Relaxed surfaces of CdP4In4Se (R3m)

Miller indices refer to the conventional cell with roughly a = 4.2 Å, c = 51.5 Å. A slab's termination, or an adsorbate's site, needn't be the most stable one. Unless it was free, the lattice is the bulk crystal's, which may come from another functional.

A (11-20) slab (5 Cd, 20 In, 20 P and 5 Se atoms), relaxed in r2SCAN+rVV10:
50
Lattice="7.2364 0 0 2.4121 17.2071 0 0 0 22.7359" pbc="T T F"
Se 4.802 16.07 6.901
P 7.292 2.622 6.956
P 4.874 5.952 6.994
P 2.48 9.339 6.986
P 7.327 12.72 6.97
Cd 0.196 0.223 7.527
In 5.067 3.52 7.649
In 7.498 10.286 7.644
In 5.112 13.641 7.636
In 2.66 6.908 7.651
Cd 5.899 17.096 9.118
In 1.082 3.266 9.204
In 5.916 6.656 9.225
In 3.517 10.064 9.212
In 8.34 13.452 9.201
Se 8.357 16.07 9.236
P 3.492 2.404 9.271
P 1.097 5.841 9.299
P 5.928 9.23 9.298
P 3.522 12.638 9.292
P 7.16 2.474 11.368
In 4.713 3.235 11.368
P 4.743 5.832 11.368
In 2.327 6.681 11.368
P 2.354 9.267 11.368
In 7.162 10.079 11.368
P 7.189 12.667 11.368
In 4.753 13.449 11.368
Se 4.765 16.074 11.368
Cd 9.543 17.167 11.368
P 1.097 5.841 13.437
P 5.928 9.23 13.438
P 3.522 12.638 13.444
P 3.492 2.404 13.465
In 1.082 3.266 13.532
In 5.916 6.656 13.511
In 3.517 10.064 13.524
In 8.34 13.452 13.535
Se 8.357 16.07 13.5
Cd 5.899 17.096 13.618
In 5.067 3.52 15.087
In 2.66 6.908 15.085
In 7.498 10.286 15.092
In 5.112 13.641 15.1
Cd 0.196 0.223 15.209
P 4.874 5.952 15.742
P 2.48 9.339 15.75
P 7.292 2.622 15.78
P 7.327 12.72 15.766
Se 4.802 16.07 15.835

A (0 1 -1 20) slab (5 Cd, 20 In, 20 P and 5 Se atoms), relaxed in r2SCAN+rVV10 with the first 10 atoms held:
50
Lattice="4.1779 0 0 0 29.6298 0 0 0 23.0177" pbc="T T F"
In 0 6.054 11.446
P 2.089 10.491 11.436
In 0 11.942 11.392
Se 2.089 16.404 11.417
In 0 0.157 11.487
P 2.089 4.594 11.476
In 0 23.891 11.529
P 2.089 28.328 11.518
Cd 0 18.034 11.625
P 2.089 22.431 11.559
Se 2.089 22.27 6.93
P 2.089 4.421 7.103
P 2.089 10.321 7.055
P 2.089 16.302 7.076
P 2.089 28.124 7.155
In 0 5.643 7.729
In 0 11.553 7.692
Cd 0 23.616 7.686
In 0 17.522 7.774
In 0 29.346 7.775
In 2.089 14.931 9.216
In 2.089 3.115 9.333
In 2.089 9.022 9.272
P 0 13.464 9.349
Cd 2.089 21.239 9.328
P 0 1.662 9.406
P 0 7.571 9.378
Se 0 19.493 9.382
In 2.089 26.822 9.395
P 0 25.377 9.456
P 0 7.549 13.532
In 2.089 8.974 13.508
Se 0 13.496 13.514
P 0 1.693 13.557
In 2.089 3.142 13.629
P 0 19.515 13.647
P 0 25.431 13.606
In 2.089 20.99 13.695
In 2.089 26.889 13.678
Cd 2.089 15.212 13.841
In 0 5.657 15.221
Cd 0 11.572 15.203
In 0 29.427 15.237
In 0 17.647 15.324
In 0 23.528 15.26
P 2.089 4.449 15.863
Se 2.089 10.205 15.852
P 2.089 22.296 15.912
P 2.089 28.216 15.894
P 2.089 16.422 16.028

A (11-26) slab (6 Cd, 24 In, 24 P and 6 Se atoms), relaxed in r2SCAN+rVV10 with the first 24 atoms held:
60
Lattice="7.2364 0 0 2.4121 17.707 0 0 0 27.1838" pbc="T T F"
P 7.236 11.349 11.25
In 4.824 12.134 11.44
P 1.206 4.266 11.68
In 6.03 5.065 11.874
Se 4.824 14.671 12.057
Cd 2.412 15.756 12.32
P 6.03 7.56 12.48
In 3.618 8.36 12.674
P 7.236 0.478 12.91
In 4.824 1.278 13.104
P 3.618 10.856 13.28
In 8.442 11.641 13.47
P 4.824 3.773 13.71
In 2.412 4.572 13.904
Se 8.442 14.178 14.087
Cd 6.03 15.263 14.35
P 2.412 7.067 14.51
In 7.236 7.867 14.704
P 6.03 17.692 14.94
In 1.206 0.785 15.134
P 7.236 10.363 15.31
In 4.824 11.148 15.5
P 1.206 3.28 15.74
In 6.03 4.079 15.934
P 6.928 11.382 7.363
Se 4.958 15.592 7.704
In 5.12 13.063 7.92
P 6.362 9.339 8.073
P 7.447 1.569 8.656
Cd 2.751 16.8 8.657
In 4.05 9.417 9.029
P 3.433 11.845 9.285
In 8.238 12.523 9.29
In 5.222 2.297 9.526
P 5.098 4.841 9.46
Se 8.439 15.077 9.92
Cd 6.018 16.174 10.138
In 2.854 5.472 10.256
P 2.435 8.005 10.357
In 7.197 8.893 10.562
P 3.611 0.895 10.852
In 1.197 1.751 11.014
Se 4.796 13.694 16.102
P 5.952 6.621 16.478
Cd 2.352 14.676 16.523
In 3.52 7.505 16.816
P 2.386 17.155 16.94
In 1.62 10.985 17.147
In 4.791 0.231 17.238
P 3.828 9.956 17.516
P 4.799 2.742 17.719
In 2.473 3.728 18.052
Cd 6.272 14.576 18.098
Se 8.483 13.166 18.42
In 7.358 6.088 18.535
In 1.558 0.13 18.786
P 2.592 6.203 18.768
P 6.172 16.754 19.24
In 6.575 3.492 19.343
P 1.428 2.322 19.986

A (11-23) slab (5 Cd, 20 In, 20 P and 5 Se atoms), relaxed in r2SCAN+rVV10 with the first 18 atoms held:
50
Lattice="7.2364 0 0 -1.2061 17.3334 0 0 0 24.4393" pbc="T T F"
Se 4.824 15.491 10.493
Cd 2.412 16.599 10.628
P 3.618 1.747 10.929
In 1.206 2.565 11.028
P 1.206 5.113 11.337
In 6.03 5.929 11.437
P 6.03 8.478 11.746
In 3.618 9.295 11.845
P 3.618 11.845 12.155
In 1.206 12.647 12.252
Se 1.206 15.239 12.567
Cd 6.03 16.347 12.701
P 0 1.496 13.003
In 4.824 2.313 13.102
P 4.824 4.862 13.411
In 2.412 5.678 13.51
P 2.412 8.226 13.82
In 0 9.044 13.919
P 1.308 5.513 6.985
P 6.145 9.118 7.421
In 6.514 6.62 7.702
P 3.771 12.418 7.817
In 3.918 9.905 8.208
Se 1.349 15.804 8.271
In 1.582 13.284 8.605
P 0.271 2.145 8.665
Cd -0.878 17.026 8.978
P 4.813 5.394 9.243
In 2.307 6.034 9.168
In 5.277 2.916 9.383
P 2.385 8.622 9.725
In -0.005 9.515 9.685
P -0.024 12.073 10.111
In 4.795 12.886 10.097
P -0.029 11.613 14.224
In 4.775 12.382 14.382
Se 4.851 15.016 14.721
Cd 2.346 15.923 14.85
P 3.428 1.157 14.967
In 1.07 2.339 15.188
In 6.397 5.779 15.173
In 3.977 9.075 15.572
P 1.387 4.778 15.709
In 1.574 12.335 15.993
P 6.216 8.11 16.093
In 5.27 1.248 16.516
P 3.809 11.413 16.548
Cd -0.776 16.083 16.514
Se 1.37 14.706 17.026
P 0.239 1.107 17.394
